Relaxed structures: Fm-3m PtSn2(111) on P-3m1 HfTe2(0001)

3 cells of PtSn2(111) on 4 of HfTe2(0001), with [11-2] along [11-20]; the film is strained by +0.3% and +0.3% in the plane and −0.2% along its normal. The learned potential PET-MAD placed the film on the substrate, for up to three pairs of terminations. DFT then relaxed up to 6 Å on each side of the interface, with the rest of the substrate held and the rest of the film rigid, and the same atoms of each slab alone.

The interface (8 Hf, 12 Pt, 24 Sn and 16 Te atoms), relaxed in r2SCAN+rVV10:
60
Lattice="7.9281 0 0 -3.9641 6.8659 0 0 0 40.32" pbc="T T F"
Te 1.979 1.141 7.013
Te 5.943 1.141 7.013
Te -0.003 4.574 7.013
Te 3.961 4.574 7.013
Hf 1.978 3.424 8.768
Hf 5.942 3.424 8.768
Hf -0.004 6.857 8.768
Hf 3.96 6.857 8.768
Te -0.004 2.288 10.515
Te 3.96 2.288 10.515
Te -1.986 5.721 10.515
Te 1.978 5.721 10.515
Te 1.995 1.148 13.746
Te 5.966 1.146 13.79
Te 0.01 4.578 13.799
Te 3.973 4.579 13.799
Hf 0.034 0.023 15.521
Hf 3.944 0.039 15.506
Hf 1.967 3.407 15.514
Hf 5.936 3.444 15.519
Te 1.985 5.731 17.23
Te -0.012 2.291 17.302
Te 3.936 2.303 17.299
Te -1.965 5.75 17.292
Sn 1.945 1.163 20.172
Sn 5.921 3.432 20.203
Sn 1.949 5.741 20.303
Pt 4.638 1.142 21.298
Pt 0.656 3.505 21.286
Pt 4.556 5.748 21.291
Sn -0.645 1.216 22.077
Sn 3.306 3.417 22.074
Sn -0.737 5.768 22.066
Sn 4.592 1.137 23.97
Sn 0.622 3.442 23.967
Sn 4.572 5.72 23.967
Pt 7.24 1.162 24.908
Pt 3.268 3.447 24.903
Pt -0.697 5.738 24.9
Sn 1.952 1.167 25.834
Sn 5.917 3.456 25.834
Sn 1.952 5.745 25.834
Sn 7.238 1.167 27.702
Sn 3.273 3.455 27.702
Sn -0.691 5.744 27.702
Pt 1.953 1.167 28.629
Pt 5.918 3.456 28.629
Pt 1.953 5.745 28.629
Sn 4.596 1.166 29.538
Sn 0.632 3.455 29.538
Sn 4.596 5.744 29.538
Sn 1.959 1.163 31.468
Sn 5.923 3.451 31.468
Sn 1.959 5.74 31.468
Pt 4.6 1.162 32.241
Pt 0.636 3.451 32.241
Pt 4.6 5.74 32.241
Sn 7.245 1.159 33.337
Sn 3.281 3.448 33.337
Sn -0.683 5.736 33.337

The strained slab of Fm-3m PtSn2(111) alone (12 Pt and 24 Sn atoms), relaxed in r2SCAN+rVV10:
36
Lattice="7.9281 0 0 -3.9641 6.8659 0 0 0 26.88" pbc="T T F"
Sn 1.921 1.118 6.875
Sn 5.885 3.407 6.875
Sn 1.921 5.695 6.875
Pt 4.602 1.183 7.966
Pt 0.638 3.472 7.966
Pt -3.326 5.761 7.966
Sn -0.679 1.191 8.738
Sn 3.285 3.48 8.738
Sn -0.679 5.769 8.738
Sn 4.578 1.144 10.634
Sn 0.614 3.432 10.634
Sn 4.578 5.721 10.634
Pt 7.234 1.166 11.559
Pt 3.27 3.455 11.559
Pt -0.694 5.744 11.559
Sn 1.951 1.171 12.503
Sn 5.915 3.459 12.503
Sn 1.951 5.748 12.503
Sn 7.236 1.17 14.37
Sn 3.272 3.459 14.37
Sn -0.692 5.747 14.37
Pt 1.952 1.171 15.297
Pt 5.916 3.46 15.297
Pt 1.952 5.748 15.297
Sn 4.594 1.17 16.206
Sn 0.63 3.459 16.206
Sn 4.595 5.747 16.206
Sn 1.958 1.166 18.136
Sn 5.922 3.455 18.136
Sn 1.958 5.744 18.136
Pt 4.599 1.166 18.909
Pt 0.635 3.455 18.909
Pt 4.599 5.743 18.909
Sn 7.244 1.163 20.005
Sn 3.28 3.451 20.005
Sn -0.685 5.74 20.005
